Relaxed surfaces of C5V8Mn12 (Pmmm)

Miller indices refer to the conventional cell with roughly a = 2.9 Å, b = 5.9 Å, c = 17.0 Å. A slab's termination, or an adsorbate's site, needn't be the most stable one. Unless it was free, the lattice is the bulk crystal's, which may come from another functional.

A (001) slab (5 C, 12 Mn and 8 V atoms, net moment 3.4 μB), relaxed in r2SCAN with the first 8 atoms held:
25
Lattice="2.9097 0 0 0 5.8118 0 0 0 30.7304" pbc="T T F"
Mn 0 0 13.156
Mn 0 2.906 13.169
Mn 1.455 1.453 14.832
Mn 1.455 4.359 14.832
V 0 0 16.354
V 0 2.906 16.354
Mn 1.455 1.453 17.877
Mn 1.455 4.359 17.877
C 0 0 7.178
V 1.455 1.39 7.377
V 1.455 4.422 7.377
V 0 0 9.282
C 1.455 1.455 9.341
V 0 2.906 9.335
C 1.455 4.356 9.341
Mn 1.455 1.462 11.38
Mn 1.455 4.349 11.38
Mn 0 0 19.536
Mn 0 2.906 19.536
Mn 1.455 1.453 21.308
Mn 1.455 4.359 21.308
V 0 0 23.315
V 0 2.906 23.315
C 1.455 1.453 23.471
C 1.455 4.359 23.471

A (001) slab (5 C, 12 Mn and 8 V atoms, net moment 9.3 μB), relaxed in r2SCAN with the first 10 atoms held:
25
Lattice="2.9097 0 0 0 5.8118 0 0 0 30.6659" pbc="T T F"
Mn 1.455 1.453 13.754
Mn 1.455 4.359 13.754
Mn 0 0 15.43
Mn 0 2.906 15.417
Mn 1.455 1.464 17.183
Mn 1.455 4.347 17.183
C 1.455 1.467 19.226
C 1.455 4.345 19.226
V 0 0 19.328
V 0 2.906 19.294
Mn 1.455 1.484 7.423
Mn 1.455 4.328 7.423
Mn 0 0 9.068
Mn 0 2.906 9.135
Mn 1.455 1.449 10.731
Mn 1.455 4.363 10.731
V 0 0 12.233
V 0 2.906 12.239
C 0 0 21.303
V 1.455 1.407 21.299
V 1.455 4.405 21.299
V 0 0 23.247
V 0 2.906 23.22
C 1.455 1.464 23.401
C 1.455 4.348 23.401
